Relaxed surfaces of Na2Si6O13 (Aea2)

Miller indices refer to the conventional cell with roughly a = 6.7 Å, b = 35.9 Å, c = 5.0 Å. A slab's termination, or an adsorbate's site, needn't be the most stable one. Unless it was free, the lattice is the bulk crystal's, which may come from another functional.

A (010) slab (4 Na, 26 O and 12 Si atoms), relaxed in r2SCAN:
42
Lattice="4.9612 0 0 0 6.6887 0 0 0 30.9513" pbc="T T F"
Na 2.347 4.055 7.679
Na 4.827 5.979 7.679
O 4.632 3.802 7.834
O 2.151 6.231 7.834
O 4.008 1.259 8.518
O 1.527 2.085 8.518
Si 2.459 0.761 8.785
Si 4.94 2.583 8.785
O 2.299 0.422 10.374
O 4.78 2.923 10.374
O 1.663 4.631 11.128
O 4.143 5.402 11.128
Si 0.148 4.127 11.389
Si 2.628 5.906 11.389
O 4.906 3.612 12.899
O 2.425 6.421 12.899
O 4.262 1.275 13.994
O 1.781 2.07 13.994
Si 2.734 0.769 14.091
Si 0.253 2.576 14.091
O 2.469 0 15.476
O 4.95 3.344 15.476
Si 0.253 4.113 16.86
Si 2.734 5.92 16.86
O 1.781 4.619 16.958
O 4.262 5.414 16.958
O 2.425 0.268 18.052
O 4.906 3.076 18.052
Si 2.628 0.782 19.562
Si 0.148 2.562 19.562
O 4.143 1.287 19.823
O 1.663 2.057 19.823
O 4.78 3.766 20.577
O 2.299 6.267 20.577
Si 4.94 4.105 22.166
Si 2.459 5.928 22.166
O 1.527 4.604 22.433
O 4.008 5.429 22.433
O 2.151 0.457 23.118
O 4.632 2.887 23.118
Na 4.827 0.71 23.272
Na 2.347 2.634 23.272

A (031) slab (12 Na, 78 O and 36 Si atoms), relaxed in r2SCAN with the first 50 atoms held:
126
Lattice="6.6887 0 0 0 19.4354 0 0 0 28.4221" pbc="T T F"
Si 5.896 6.111 11.635
O 3.111 13.308 11.684
O 1.259 15.164 11.675
O 1.247 2.931 11.83
O 2.083 8.854 11.846
O 6.455 7.575 11.993
Na 6.002 1.599 12.106
O 3.732 1.938 12.091
Si 2.551 14.595 12.467
O 3.7 15.717 12.55
O 5.441 17.654 12.562
Si 2.585 2.792 12.773
Si 0.776 8.571 12.751
O 5.43 5.319 12.965
O 0 9.95 13.023
O 4.605 11.558 12.966
O 2.989 4.31 13.192
Si 4.103 17.086 13.327
O 2.957 18.173 13.45
Na 0.687 18.401 13.7
Si 5.912 11.117 13.806
Si 4.137 5.161 13.927
O 0.234 12.358 13.975
O 2.085 14.214 13.967
O 2.097 1.982 14.122
O 1.261 7.905 14.138
O 3.578 6.625 14.285
Na 4.031 0.65 14.398
O 6.301 0.988 14.382
Si 0.793 13.646 14.758
O 6.333 14.767 14.842
O 4.592 16.705 14.854
Si 2.568 7.622 15.043
Si 0.759 1.842 15.064
O 4.603 4.369 15.257
O 3.344 9.001 15.315
O 5.428 10.608 15.258
O 0.355 3.36 15.484
Si 5.93 16.137 15.619
O 0.388 17.223 15.741
Na 2.658 17.451 15.991
Si 4.121 10.167 16.098
Si 5.896 4.211 16.218
O 3.111 11.408 16.267
O 1.259 13.264 16.258
O 1.247 1.032 16.413
O 2.083 6.955 16.429
O 6.455 5.675 16.576
O 3.732 0.038 16.674
Na 6.002 19.135 16.689
O 0.583 9.791 7.178
Na 5.997 2.647 7.838
O 5.369 0.221 8.076
O 4.296 17.016 8.14
O 3.928 6.521 8.321
Si 6.609 10.131 8.504
O 5.86 11.708 8.502
O 4.558 14.266 8.739
Si 4.261 18.721 8.704
Si 3.808 15.662 8.762
O 2.797 19.303 8.804
O 4.631 3.957 8.922
Na 0.71 0.344 8.975
O 5.521 8.866 9.041
Na 3.251 2.134 9.097
O 1.01 2.919 9.247
Si 4.348 7.822 9.22
Si 5.737 13.098 9.272
O 0.346 14.087 9.338
Si 3.907 5.25 9.388
O 2.344 15.702 9.355
O 2.987 8.583 9.528
O 0.888 10.233 9.881
Si 0.904 15.381 10.124
O 2.561 4.874 10.224
O 6.533 16.601 10.165
O 4.639 18.344 10.291
Si 1.216 3.925 10.446
O 4.674 6.477 10.522
Si 2.282 9.697 10.456
O 3.346 10.899 10.721
O 0.127 5.093 10.819
O 5.365 12.721 10.787
Si 6.014 17.934 11.044
O 0.434 19.048 11.184
Na 2.719 19.276 11.332
Si 4.098 12.061 11.535
O 5.361 15.67 17.1
Si 2.409 12.58 17.159
Si 0.775 6.676 17.327
Si 2.572 0.787 17.406
O 5.446 3.416 17.54
O 4.556 9.56 17.531
O 3.446 13.762 17.455
O 6.676 8.003 17.751
Si 4.081 15.145 18.044
O 3.173 2.152 18.175
O 6.031 12.762 18.196
O 3.069 16.356 18.207
Na 0.712 16.635 18.181
Si 5.636 8.96 18.543
O 1.756 11.798 18.451
Si 4.309 3.166 18.645
O 2.009 19.355 18.626
O 1.259 5.916 18.661
O 3.497 4.513 19.009
O 6.165 18.841 19.024
Si 0.242 11.719 19.079
O 6.458 10.157 19.23
Na 4.007 18.197 19.204
Si 6.188 13.896 19.47
O 4.729 14.666 19.498
O 0.663 14.927 19.485
O 4.771 8.021 19.613
Si 2.186 5.175 19.698
Si 0.843 19.1 19.793
O 5.328 2.838 19.932
Si 0.204 2.736 20.205
O 1.219 3.962 20.315
O 0.788 1.326 20.445
Si 4.522 6.669 20.438
O 6.641 12.572 20.458
O 2.936 6.298 20.635
Na 2.152 15.974 20.613
O 1.491 18.106 20.804
O 5.636 5.803 20.998

A (111) slab (12 Na, 78 O and 36 Si atoms), relaxed in r2SCAN with the first 42 atoms held:
126
Lattice="8.3278 0 0 1.4778 18.0644 0 0 0 26.3128" pbc="T T F"
O 3.848 15.491 11.37
O 6.534 0.335 11.693
Na 4.649 6.977 11.697
O 2.424 3.163 11.931
O 0.811 9.087 11.995
O 6.658 5.8 12.108
Si 4.496 10.129 12.132
O 4.936 11.672 12.389
Na 1.588 6.887 12.51
O 5.597 9.036 12.454
Si 8.538 12.731 12.529
O 1.343 11.626 12.81
O 9.124 14.195 12.841
Si 4.335 15.406 12.908
Si 1.552 10.029 13.031
O 3.176 9.792 13.06
O 5.336 14.165 13.118
Si 7.021 0.081 13.212
O 5.123 16.749 13.298
O 9.287 16.749 13.298
O 3.483 1.277 13.412
Si 2.896 2.773 13.429
O 7.622 3.837 13.524
O 7.251 12.405 13.452
Si 5.648 12.627 13.468
Si 7.182 5.4 13.612
O 8.022 1.246 13.689
O 3.497 6.446 13.706
O 3.03 15.217 13.838
Si 1.418 15.304 13.827
O 4.029 3.79 13.945
Na 7.335 8.569 13.879
Si 5.582 18.043 14.131
O 5.716 0.061 14.16
O 8.284 6.395 14.165
Si 8.334 2.669 14.368
O 1.61 2.889 14.4
Si 4.238 5.3 14.511
O 1.016 9.628 14.537
O 5.863 5.524 14.591
Na 4.274 8.479 14.692
O 5.11 12.24 14.942
O 6.58 16.025 7.467
O 1.138 0.91 7.709
Na 7.709 6.985 7.733
O 4.156 9.323 8.004
O 5.479 3.961 8.106
O 8.427 9.274 8.23
O 1.382 6.365 8.252
O 8.141 12.021 8.441
Na 4.527 5.933 8.576
Na 2.239 8.401 8.611
Si 7.635 10.527 8.595
O 4.257 11.939 8.731
Si 7.238 15.989 8.884
O 4.055 14.599 8.966
Si 4.593 10.312 9.095
Si 3.419 13.195 9.072
O 8.156 14.611 9.097
Si 1.602 0.608 9.191
O 6.249 10.416 9.341
O 3.762 17.181 9.337
O 6.307 1.658 9.404
Si 5.859 3.219 9.447
O 8.248 17.145 9.372
O 2.254 4.202 9.537
O 1.924 13.043 9.483
Si 8.605 13.18 9.509
Si 1.802 5.774 9.663
O 6.517 6.639 9.675
O 2.728 1.606 9.804
Si 4.475 15.912 9.919
Si 7.069 0.46 10.139
O 6.067 15.897 10.069
O 0.342 0.649 10.245
O 7.087 3.998 10.206
O 2.991 6.644 10.304
Si 2.996 3.071 10.398
O 4.588 3.318 10.503
Si 7.26 5.555 10.576
O 3.976 10.123 10.579
O 0.533 5.84 10.754
Na 7.298 8.502 10.856
O 8.109 12.694 10.96
Na 1.75 6.821 15.44
O 9.224 15.041 15.365
O 5.055 17.946 15.665
O 7.83 2.639 15.949
O 6.278 8.867 15.927
O 3.657 5.226 16.082
Si 1.653 9.736 16.069
O 2.203 11.262 16.199
O 2.768 8.637 16.335
Na 7.067 6.773 16.507
Si 5.599 12.255 16.476
O 6.915 11.394 16.684
O 6.077 13.874 16.741
Si 1.593 14.885 16.85
O 8.678 9.491 17.019
Si 7.033 9.743 17.042
O 2.54 13.658 17.066
O 0.657 5.797 17.21
Si 7.091 14.962 17.152
O 2.308 16.259 17.234
O 6.598 16.45 17.2
Si 5.544 17.71 17.158
O 0.835 0.735 17.301
Si 0.195 2.173 17.341
O 4.403 11.954 17.478
Si 2.74 12.061 17.52
O 5.004 0.941 17.592
Si 4.364 5.217 17.561
O 4.974 3.628 17.672
Si 5.734 2.3 17.794
Si 1.621 4.792 17.816
O 8.512 14.7 17.751
O 1.278 3.235 17.916
O 5.374 6.313 17.918
Na 4.604 8.558 17.904
O 4.387 17.512 18.216
Si 2.69 17.473 18.295
O 7.201 2.233 18.355
O 3.011 5.079 18.527
O 6.583 9.535 18.542
O 2.081 11.643 18.86
Na 8.639 10.41 19.246

A (111) slab (12 Na, 78 O and 36 Si atoms), relaxed in r2SCAN with the first 44 atoms held:
126
Lattice="8.3278 0 0 1.4778 18.0644 0 0 0 26.3785" pbc="T T F"
O 3.848 15.491 11.048
O 6.534 0.335 11.37
Na 4.649 6.977 11.375
O 2.424 3.163 11.608
O 0.811 9.087 11.672
O 6.658 5.8 11.785
Si 4.496 10.129 11.809
O 5.597 9.036 12.131
O 4.936 11.672 12.066
Na 1.588 6.887 12.188
Si 8.538 12.731 12.206
O 1.343 11.626 12.487
O 9.124 14.195 12.518
Si 4.335 15.406 12.585
O 3.176 9.792 12.737
Si 1.552 10.029 12.708
O 5.336 14.165 12.795
Si 7.021 0.081 12.889
O 5.123 16.749 12.976
O 9.287 16.749 12.976
O 3.483 1.277 13.089
Si 2.896 2.773 13.106
O 7.251 12.405 13.129
Si 5.648 12.627 13.146
O 7.622 3.837 13.202
Si 7.182 5.4 13.289
O 8.022 1.246 13.366
O 3.497 6.446 13.383
O 3.03 15.217 13.515
Si 1.418 15.304 13.504
O 4.029 3.79 13.622
Na 7.335 8.569 13.556
O 5.716 0.061 13.838
O 8.284 6.395 13.843
Si 5.582 18.043 13.808
Si 8.334 2.669 14.045
O 1.61 2.889 14.077
Si 4.238 5.3 14.188
O 1.016 9.628 14.215
O 5.863 5.524 14.268
Na 4.274 8.479 14.369
O 5.11 12.24 14.62
O 9.22 15.051 15.008
O 5.056 17.96 15.331
Na 0.677 3.68 7.37
O 1.022 1.371 7.52
O 3.627 9.459 7.599
O 5.406 3.913 7.662
O 1.289 5.98 7.777
Na 1.867 8.131 7.81
O 7.927 12.205 8.062
Na 4.67 6.017 8.16
O 8.445 9.534 8.347
Si 7.444 10.667 8.273
O 3.807 12.007 8.443
O 5.91 10.604 8.521
O 4.075 14.69 8.644
Si 4.263 10.337 8.678
Si 3.216 13.382 8.722
O 7.669 14.683 8.843
Si 1.531 0.837 8.872
O 3.387 17.225 8.925
Si 5.795 3.324 9.039
O 1.682 13.603 8.966
O 6.266 1.709 9.062
O 8.385 17.25 9.106
O 2.11 4.028 9.224
Si 8.423 13.269 9.154
Si 7.297 16.169 9.184
Si 1.773 5.685 9.255
O 6.389 6.694 9.436
O 2.838 1.505 9.577
Si 4.197 16.072 9.582
O 5.813 16.415 9.556
O 7.078 4.046 9.777
O 3.002 6.511 9.844
Si 7.129 0.706 9.905
O 0.371 0.854 10.07
Si 3.018 3.043 10.1
O 4.589 3.367 10.173
Si 7.22 5.61 10.223
O 3.993 10.15 10.243
Na 7.542 8.405 10.34
O 0.506 5.891 10.359
O 8.097 12.765 10.618
Na 1.725 6.936 15.18
O 7.81 2.663 15.604
O 6.253 8.7 15.551
O 3.684 5.225 15.765
Si 1.549 9.821 15.768
O 6.68 16.202 15.756
O 1.914 11.414 15.871
O 2.764 8.846 16.064
Si 5.539 12.237 16.188
Na 6.925 6.622 16.303
O 6.758 11.235 16.368
O 6.04 13.722 16.611
Si 1.343 14.861 16.555
O 8.583 9.442 16.688
Si 6.913 9.595 16.696
Si 5.756 17.264 16.72
O 2.363 13.719 16.932
O 2.145 16.298 16.897
O 0.708 5.934 16.977
Si 6.773 15.085 16.953
Si 8.232 2.369 17.111
O 4.333 3.017 17.085
O 4.236 11.867 17.06
O 5.311 0.453 17.218
O 0.429 0.835 17.226
Si 4.352 4.757 17.183
Si 2.596 12.081 17.201
Si 2.845 17.644 17.189
Si 5.449 1.985 17.395
O 8.314 14.829 17.421
Si 1.562 4.843 17.593
O 5.733 5.249 17.623
O 4.315 17.832 17.603
O 1.017 3.333 17.749
Na 4.167 9.489 17.852
O 5.938 16.082 17.947
O 6.855 2.417 17.984
O 3.025 4.935 18.196
O 6.436 9.382 18.192
O 2.082 11.455 18.533
Na 8.478 10.4 18.859

A (110) slab (16 Na, 104 O and 48 Si atoms), relaxed in r2SCAN with the first 76 atoms held:
168
Lattice="4.9612 0 0 0 36.5261 0 0 0 29.1796" pbc="T T F"
O 4.166 16.103 11.683
O 4.763 25.707 11.654
Na 4.797 12.297 11.81
Si 0.243 21.925 11.931
O 4.653 28.411 11.906
O 1.779 0.78 11.974
Na 2.316 28.768 12.144
O 4.885 4.952 12.242
O 4.032 31.769 12.155
Si 0.243 0.953 12.435
O 4.763 7.574 12.353
Si 4.956 9.184 12.464
O 1.686 16.255 12.496
O 4.885 23.3 12.702
O 4.927 2.45 12.946
O 1.552 9.501 12.901
Si 0.154 16.558 12.913
O 4.927 20.713 12.946
Si 0.154 24.867 12.979
O 1.552 31.924 12.99
O 4.885 18.125 13.19
O 1.686 25.171 13.396
Si 4.956 32.242 13.428
Si 0.243 3.946 13.457
O 4.763 33.852 13.539
O 4.885 36.474 13.65
O 4.032 9.657 13.736
Na 2.316 12.658 13.748
O 1.779 4.119 13.918
O 4.653 13.014 13.986
Si 0.243 19.5 13.961
Na 4.797 29.129 14.082
O 4.763 15.719 14.238
O 4.166 25.322 14.209
Si 2.476 9.518 14.259
O 2.173 28.882 14.432
O 1.779 19.505 14.453
Si 0.154 35.112 14.472
O 4.259 4.27 14.726
Si 2.634 25.189 14.707
O 4.653 31.419 14.748
O 2.282 8.056 14.942
Si 4.956 14.257 14.921
O 1.686 34.979 14.971
Na 2.316 31.172 15.098
Si 2.723 4.275 15.218
O 2.173 10.761 15.194
O 4.259 19.656 15.262
Na 4.797 11.117 15.432
O 1.552 14.118 15.443
O 2.405 23.827 15.53
O 2.282 26.449 15.641
Si 2.723 19.828 15.723
Si 2.476 28.059 15.751
O 4.166 35.13 15.784
O 2.405 5.65 15.989
O 2.446 3.062 16.234
O 2.446 21.325 16.234
O 4.032 28.377 16.189
Si 2.634 35.434 16.201
Si 2.634 7.216 16.267
O 4.032 14.273 16.278
O 2.405 0.474 16.478
O 4.166 7.52 16.684
Si 2.476 14.591 16.716
Si 2.723 22.822 16.744
O 2.282 16.201 16.827
O 2.405 18.823 16.937
O 1.552 28.532 17.024
Na 4.797 31.533 17.036
Si 2.723 1.85 17.249
O 4.259 22.994 17.205
O 2.173 31.889 17.273
Na 2.316 11.478 17.369
O 1.686 7.672 17.496
O 2.282 34.594 17.525
O 4.332 24.063 7.58
O 4.757 10.731 8.153
Na 2.28 30.612 8.245
O 2.156 28.443 8.255
O 4.559 3.137 8.377
Si 3.059 24.258 8.378
O 2.591 33.462 8.45
Na 4.945 8.355 8.478
O 2.278 25.622 8.644
Si 0.049 12.083 8.805
O 4.478 18.476 8.811
O 2.335 7.593 8.858
O 1.465 12.813 8.899
Si 3.228 3.357 9.069
Si 2.502 27.205 9.141
O 2.463 4.754 9.221
O 2.394 22.994 9.175
Si 3.178 18.803 9.517
O 3.962 13.006 9.579
O 2.464 20.24 9.575
O 4.076 27.223 9.628
Si 2.694 6.33 9.731
Si 2.479 34.314 9.708
O 2.483 2.127 9.835
O 2.426 35.911 9.806
O 4.31 6.37 10.097
Si 2.429 13.391 10.122
O 2.327 15.016 10.183
Si 2.719 21.754 10.157
O 2.408 17.708 10.428
Na 2.437 9.609 10.468
Na 4.847 30.141 10.503
O 4.261 21.792 10.634
O 1.616 27.249 10.56
O 2.119 30.934 10.564
Si 2.73 0.759 10.671
Si 0.029 27.165 10.952
O 1.821 6.382 11.126
O 4.658 9.975 11.118
O 4.262 0.628 11.157
Si 2.637 16.273 11.172
O 2.388 33.62 11.151
Si 0.242 6.315 11.452
O 2.15 12.633 11.469
O 1.785 21.897 11.469
Si 2.485 32.023 11.644
Si 0.005 28.278 17.536
O 4.265 1.877 17.71
O 4.63 11.142 17.711
Si 2.723 17.46 17.727
Si 0.157 7.502 18.007
O 1.781 23.147 18.022
O 4.868 26.681 18.028
O 2.178 13.799 18.061
O 4.302 17.393 18.053
Si 2.51 33.136 18.227
O 1.781 1.983 18.546
Si 0.25 23.016 18.509
O 4.6 29.367 18.616
O 4.096 33.052 18.62
Na 4.918 14.166 18.712
Na 2.367 30.16 18.676
O 4.889 6.067 18.752
Si 0.239 2.02 19.023
O 4.807 8.759 18.997
Si 4.91 10.383 19.058
O 1.83 17.404 19.082
O 0.003 21.647 19.345
Si 0.213 17.445 19.448
O 4.907 24.39 19.374
Si 4.96 25.987 19.471
O 4.944 3.535 19.605
O 1.481 10.768 19.601
O 1.596 33.078 19.552
Si 0.697 4.972 19.663
O 4.875 0.781 20.005
O 4.944 19.021 19.958
Si 0.021 33.096 20.039
Si 0.747 20.417 20.111
O 3.946 10.962 20.28
O 4.815 16.181 20.321
O 1.998 5.298 20.368
Si 2.53 11.692 20.374
O 4.758 34.678 20.535
Na 2.464 15.42 20.702
O 0.111 26.839 20.73
O 2.078 20.638 20.803
Si 0.579 36.043 20.801
Na 4.761 29.689 20.935
O 4.637 31.858 20.925
O 2.276 13.044 21.027
O 1.852 36.238 21.6

A (131) slab (12 Na, 78 O and 36 Si atoms), relaxed in r2SCAN with the first 45 atoms held:
126
Lattice="8.3278 0 0 -3.8944 18.923 0 0 0 25.8994" pbc="T T F"
Si 3.231 12.348 10.894
Si 1.918 15.183 10.928
O 5.379 2.157 11.191
Na 1.858 8.036 11.223
O -1.4 9.192 11.312
O -1.457 16.414 11.591
O 2.706 16.414 11.591
Na -0.723 5.936 11.761
O 0.614 14.804 11.798
Si -0.999 14.891 11.805
Si -2.246 17.798 11.798
O 1.286 4.698 11.916
O 6.438 0.002 12.245
O 2.693 11.661 12.255
Na 4.544 5.677 12.537
O 3.766 7.936 12.493
O -1.245 18.837 12.509
Si 5.852 1.462 12.574
Si 3.165 17.505 12.676
O -3.55 17.58 12.722
Si -0.876 8.926 12.846
O 2.25 2.483 12.89
O 0.225 7.79 12.932
O -1.525 14.329 13.223
O 6.984 2.349 13.292
Si 1.81 3.992 13.303
O -0.437 10.382 13.42
Si 2.962 1.164 13.471
O 4.565 1.372 13.548
O 6.452 4.996 13.614
O 6.132 8.403 13.683
Si 4.507 8.64 13.704
O 4.298 10.248 13.822
Si 3.166 11.388 13.779
O 2.911 4.85 14.052
O 2.639 17.105 14.147
Si 7.193 3.706 14.161
Na 1.963 7.036 14.227
O 0.49 3.909 14.287
O 3.752 12.754 14.39
O 1.879 10.876 14.612
Si 0.276 11.09 14.675
O -0.037 12.666 14.654
Si -1.037 13.924 14.709
O 2.424 0.898 14.971
O 1.631 16.916 6.975
O -0.087 3.733 7.323
O 2.486 9.941 7.587
Na 4.906 10.701 7.7
Na 2.939 7.67 7.76
O -1.03 18.831 8.103
O 4.679 6.477 8.346
O 5.615 12.701 8.471
Si 1.416 16.784 8.462
O 5.326 1.467 8.636
Na -1.196 6.907 8.61
O 0.737 1.448 8.657
Si 0.275 3.022 8.687
O -1.831 9.312 8.778
Si 4.163 0.42 8.999
Si 2.159 10.161 9.139
Si 1.838 0.491 9.279
O 4.864 3.933 9.255
O 1.554 15.486 9.383
O 1.494 3.779 9.465
O 1.017 17.971 9.481
Si 4.669 5.511 9.607
O 2.466 11.688 9.646
Si 5.735 2.667 9.67
O 7.306 2.998 9.697
O 0.686 9.701 9.706
O 3.187 9.109 9.776
Si -0.92 9.959 9.889
O 0.731 6.347 9.955
Si -2.228 12.65 9.973
O 3.14 1.123 10.093
O -1.049 11.548 10.201
Si 1.66 5.13 10.336
Na 5.056 8.257 10.349
O -2.718 18.358 10.342
O 3.232 5.54 10.451
O -1.645 14.034 10.619
O 5.761 6.042 10.655
O 4.831 12.161 10.911
O 2.914 13.93 10.952
Na -1.046 6.785 14.783
O 4.02 8.045 15.206
Na 4.737 4.912 15.358
O -0.272 15.114 15.429
O 4.02 15.181 15.385
Si 3.045 16.436 15.547
O -2.347 13.452 15.59
Si 4.365 13.609 15.602
O -0.113 17.67 15.64
O 6.626 3.336 15.694
O -0.129 10.405 16.105
Si 3.099 0.044 16.191
Na 1.737 4.418 16.286
O 3.972 17.631 16.298
O 1.126 6.799 16.514
Si 0.16 16.243 16.526
O 1.822 16.165 16.509
Si 4.762 7.86 16.645
O 5.704 6.606 16.693
Si -3.594 18.89 16.732
O 7.914 1.343 16.856
O 4.154 0.982 17.035
O 3.693 3.697 17.03
O 3.693 13.061 16.962
Si 7.329 2.877 17.106
O 5.617 9.188 17.133
O -2.102 18.809 17.194
Si 4.561 2.476 17.33
Si 1.855 7.895 17.33
Si 0.457 10.556 17.608
O 0.013 3.91 17.672
O 3.405 7.851 17.656
O 1.687 11.519 17.845
Na -0.865 5.924 17.86
O -0.525 16.33 17.899
O 5.984 2.588 18.039
O 0.989 9.015 18.035
Si 5.814 10.504 18.003
O -0.989 10.765 18.434
Si 3.084 12.504 18.399
O 4.567 11.246 18.531

A (131) slab (12 Na, 78 O and 36 Si atoms), relaxed in r2SCAN with the first 44 atoms held:
126
Lattice="8.3278 0 0 -3.8944 18.923 0 0 0 26.1724" pbc="T T F"
O 5.11 9.144 11.201
O -3.367 16.408 11.191
O 6.183 5.419 11.439
Na 6.96 3.16 11.483
O 1.172 16.32 11.455
Si 4.374 17.868 11.52
Si -2.746 14.988 11.622
O -1.134 15.063 11.668
Si 1.54 6.409 11.792
O 0.772 18.888 11.836
O 2.642 5.273 11.878
Si 4.227 1.475 12.249
O 0.892 11.812 12.169
O -2.821 18.755 12.238
O 1.98 7.865 12.366
Si 1.484 17.57 12.417
O 3.087 17.778 12.494
O 0.541 2.478 12.56
O 0.221 5.886 12.629
Si 6.924 6.123 12.65
Si 5.582 8.871 12.725
O 6.715 7.731 12.768
O 5.328 2.332 12.998
Si 1.282 1.189 13.107
O 5.056 14.588 13.093
O 2.907 1.392 13.233
Na 4.38 4.519 13.173
O 6.169 10.237 13.336
O 4.296 8.359 13.558
Si 2.693 8.572 13.621
O 2.38 10.149 13.6
Si 1.379 11.407 13.655
Na 1.319 4.26 13.949
O 0.946 17.304 13.918
O 6.389 5.416 14.039
O -1.996 12.639 14.318
O 2.168 12.639 14.318
Na 7.066 2.16 14.488
O 0.075 11.028 14.524
Si -1.538 11.115 14.532
Si -2.785 14.022 14.525
O 0.747 0.922 14.643
O 2.154 7.885 14.982
O 2.005 15.149 14.971
Na 1.559 4.451 7.51
O 0.861 6.511 7.658
O -2.678 18.592 7.792
O 1.708 17.592 8.039
O 7.345 1.204 8.067
O 3.472 1.496 8.117
O 5.661 6.588 8.329
Si 6.996 2.676 8.514
Si 4.646 7.702 8.532
O 3.56 12.894 8.477
O 4.946 9.254 8.626
Si 2.438 0.39 8.67
O -0.257 3.733 8.797
Si 1.522 7.293 8.811
O 1.271 8.945 8.801
Si 0.112 0.268 8.857
O 5.52 2.948 8.933
O 3.173 7.269 8.872
Si 0.516 17.134 8.85
O 3.092 3.981 9.005
Si 3.898 2.66 9.209
O -0.018 15.691 9.268
Na -0.925 5.843 9.354
Si 0.396 10.055 9.443
O -0.635 18.139 9.372
O 1.305 1.2 9.576
O 1.002 11.457 9.647
O -1.076 9.662 9.768
Si 4.282 12.752 9.82
Si 5.63 9.997 9.932
O 5.451 11.538 9.92
O 3.841 18.431 10.056
Na 4.258 5.431 10.301
O 1.01 6.758 10.262
O 5.144 13.957 10.493
O 1.06 13.864 10.647
O 3.801 2.13 10.744
Si 0.214 15.195 10.814
Na 1.699 3.39 10.853
Si 1.636 12.411 10.873
O 3.208 12.257 11.028
O 3.285 4.259 14.998
O -1.844 15.005 15.333
Si 1.358 16.62 15.338
Si 2.577 13.726 15.424
O 4.195 13.715 15.441
Na 3.747 1.918 15.483
O -0.282 4.055 15.601
Si 6.932 5.182 15.629
O -2.44 17.516 15.556
O -2.022 10.507 15.933
O 5.783 1.19 15.972
Si 1.11 0.114 16.072
O -0.856 6.664 16.114
O 2.458 17.465 16.112
O 0.011 16.544 16.187
Si -1.623 16.315 16.317
Si 3.899 4.705 16.413
O 5.557 4.779 16.389
Si 2.567 7.582 16.534
O 3.416 6.276 16.726
O 2.304 0.824 16.818
O 1.826 13.119 16.778
Si 6.442 0.026 16.859
O 8.07 0.237 16.946
O 3.632 8.836 16.996
Na 1.311 3.064 17.206
O 1.244 7.747 17.395
Si -1.435 10.235 17.423
O 3.472 3.685 17.548
Si -0.337 7.236 17.571
O -1.083 8.742 17.735
O -0.134 11.251 17.657
Si 3.926 10.165 17.756
Si 1.295 12.071 17.9
O -1.916 16.265 17.853
Na 5.226 2.411 18.081
O 2.662 11.058 18.072
O 5.395 10.563 18.212
Na -0.414 18.187 18.199
O 5.655 0.09 18.251
O -0.565 6.263 18.759

A (011) slab (12 Na, 78 O and 36 Si atoms), relaxed in r2SCAN with the first 68 atoms held:
126
Lattice="6.6887 0 0 0 18.1248 0 0 0 31.2348" pbc="T T F"
O 0 16.771 11.704
O 4.592 5.644 11.767
Si 0.776 15.369 11.789
O 0.234 1.217 12.016
O 6.333 3.767 12.245
Si 5.912 18.098 12.166
O 1.247 9.679 12.324
Si 0.793 2.661 12.448
O 0.388 6.37 12.495
Si 5.93 5.288 12.651
Na 2.658 6.654 12.679
O 3.732 8.783 12.828
O 5.43 12.276 12.819
Na 6.002 8.46 12.928
Si 2.585 9.782 13.272
O 2.989 11.357 13.294
O 1.261 15.074 13.299
O 5.428 17.973 13.7
Si 4.137 12.366 13.789
O 3.578 13.873 13.765
O 1.259 2.671 13.996
O 5.441 5.305 14.224
Si 2.568 15.029 14.247
O 3.344 16.432 14.161
O 3.111 0.877 14.474
Si 4.121 17.759 14.624
O 3.7 3.427 14.702
O 2.097 9.34 14.782
Si 2.551 2.321 14.905
O 2.957 6.031 14.952
Si 4.103 4.949 15.108
Na 0.687 6.315 15.136
O 6.301 8.444 15.285
O 4.603 11.937 15.276
Na 4.031 8.121 15.385
Si 0.759 9.443 15.729
O 0.355 11.017 15.751
O 2.083 14.735 15.756
Si 5.896 12.027 16.246
O 6.455 13.534 16.222
O 4.605 17.633 16.157
O 2.085 2.332 16.453
O 0 16.092 16.618
O 4.592 4.965 16.682
Si 0.776 14.69 16.704
O 0.234 0.538 16.931
Si 5.912 17.419 17.081
O 6.333 3.088 17.159
O 1.247 9 17.239
Si 0.793 1.982 17.362
O 0.388 5.691 17.409
Si 5.93 4.609 17.565
Na 2.658 5.975 17.593
O 3.732 8.104 17.742
O 5.43 11.597 17.733
Na 6.002 7.781 17.843
Si 2.585 9.103 18.186
O 2.989 10.678 18.208
O 1.261 14.395 18.214
O 5.428 17.294 18.614
Si 4.137 11.687 18.703
O 3.578 13.194 18.68
O 1.259 1.992 18.91
O 5.441 4.626 19.139
O 3.344 15.753 19.075
Si 2.568 14.35 19.161
O 3.111 0.198 19.388
Si 4.121 17.08 19.538
O 1.032 10.825 7.488
Na 6.077 9.478 8.011
O 3.701 11.635 8.204
Si 2.045 11.25 8.566
O 3.743 14.574 8.783
O 3.414 17.205 9.148
Si 3.57 12.944 9.183
O 5.293 6.433 9.274
O 1.967 12.782 9.318
Si 4.493 0.405 9.524
O 3.285 1.629 9.552
Si 3.051 15.757 9.566
O 3.708 4.286 9.711
O 2.118 10.194 9.864
Si 3.042 3.006 10.25
Si 4.122 5.92 10.173
Na 0.573 6.917 10.169
O 2.788 6.762 10.296
O 6.336 9.09 10.304
Na 3.99 8.76 10.482
O 4.519 12.81 10.455
Si 0.761 10.083 10.812
O 0.186 11.61 10.817
O 2.09 15.464 10.768
O 4.637 0.167 11.183
Si 5.869 12.709 11.342
O 6.518 14.197 11.269
O 2.067 3.04 11.479
O 0.35 10.549 19.379
O 3.567 2.817 19.672
Si 2.515 1.626 19.848
O 2.101 8.715 19.754
O 3.078 5.479 19.912
Na 0.808 5.884 20.035
O 6.326 7.864 20.005
Si 4.115 4.303 20.062
Si 0.552 9.128 20.232
O 4.674 11.293 20.197
Na 4.1 7.516 20.316
Si 6.248 11.228 20.655
O 2.07 14.118 20.668
O 6.127 2.113 20.805
O 4.631 16.913 21.051
O 6.655 12.683 21.158
O 1.957 1.523 21.39
O 0.042 9.958 21.616
O 4.634 4.085 21.653
O 0.577 4.557 21.732
Si 0.851 13.929 21.723
O 6.607 15.269 21.68
Si 6.16 3.456 21.829
Si 0.385 1.291 21.862
O 0.135 17.865 22.091
Si 5.784 16.595 22.15
Na 2.408 3.707 22.651
O 0.019 2.385 23.061
O 1.362 13.687 23.211
O 5.185 16.397 23.609
